Relaxed point defects in NiCo2Ga3 (P-3m1)

Each is one defect in a periodic cell, named by the atoms that it adds and removes. Nearby atoms may have rearranged, and its site needn't be the most stable one. Unless it was free, the lattice is the bulk crystal's, which may come from another functional.

One interstitial H atom (Co16Ga24HNi8, net moment 16.2 μB), relaxed in r2SCAN with the lattice free:
49
Lattice="4.0747 -7.0575 0 0.0104 0.006 9.965 0.0005 -14.1148 -9.9735" pbc="T T T"
Ni 2.049 -17.658 -9.968
Ni 0.001 -14.112 -9.968
H 3.064 -19.412 -7.489
Ga 2.014 -17.593 -7.489
Ga 0.04 -14.174 -7.489
Co 2.026 -12.941 -6.649
Co 0 -9.432 -6.649
Ga 2.05 -15.293 -5.841
Ga 0.045 -11.746 -5.787
Ni 4.08 -21.167 -5.009
Ni 2.053 -17.656 -5.009
Ga 2.047 -12.943 -4.143
Ga 0.009 -9.413 -4.143
Co 2.053 -15.291 -3.355
Co 0.014 -11.764 -3.329
Ga 2.049 -17.641 -2.506
Ga 0.016 -14.12 -2.506
Ga 2.046 -10.59 -2.496
Ga 0.007 -7.062 -2.508
Co 2.047 -12.945 -1.661
Co 0.007 -9.412 -1.661
Co 0.001 -2.361 -1.649
Ga 2.041 -15.298 -0.871
Ga 0.012 -11.765 -0.877
Ga 2.045 -8.24 -0.861
Ga 0.007 -4.709 -0.861
Ni 4.067 -14.128 -0.032
Ni 2.053 -10.586 -0.01
Ga 2.069 -12.943 0.827
Ga 0.02 -9.394 0.827
Ga 2.009 -5.907 0.783
Ga 0.003 -2.36 0.837
Co 2.06 -15.287 1.615
Co 0.084 -11.723 1.579
Co 2.053 -8.22 1.645
Co 0.027 -4.711 1.645
Ga 4.071 -14.126 2.473
Ga 2.067 -10.578 2.488
Co 4.079 -9.417 3.346
Co 1.98 -5.923 3.382
Ga 4.069 -11.761 4.134
Ga 2.043 -8.253 4.134
Ni 2.071 -10.576 4.993
Ni 0.011 -7.06 4.971
Ga 2.052 -5.882 5.838
Ga 0.023 -2.348 5.832
Co 2.057 -8.235 6.622
Co 0.016 -4.701 6.622
Co 2.05 -5.883 8.29
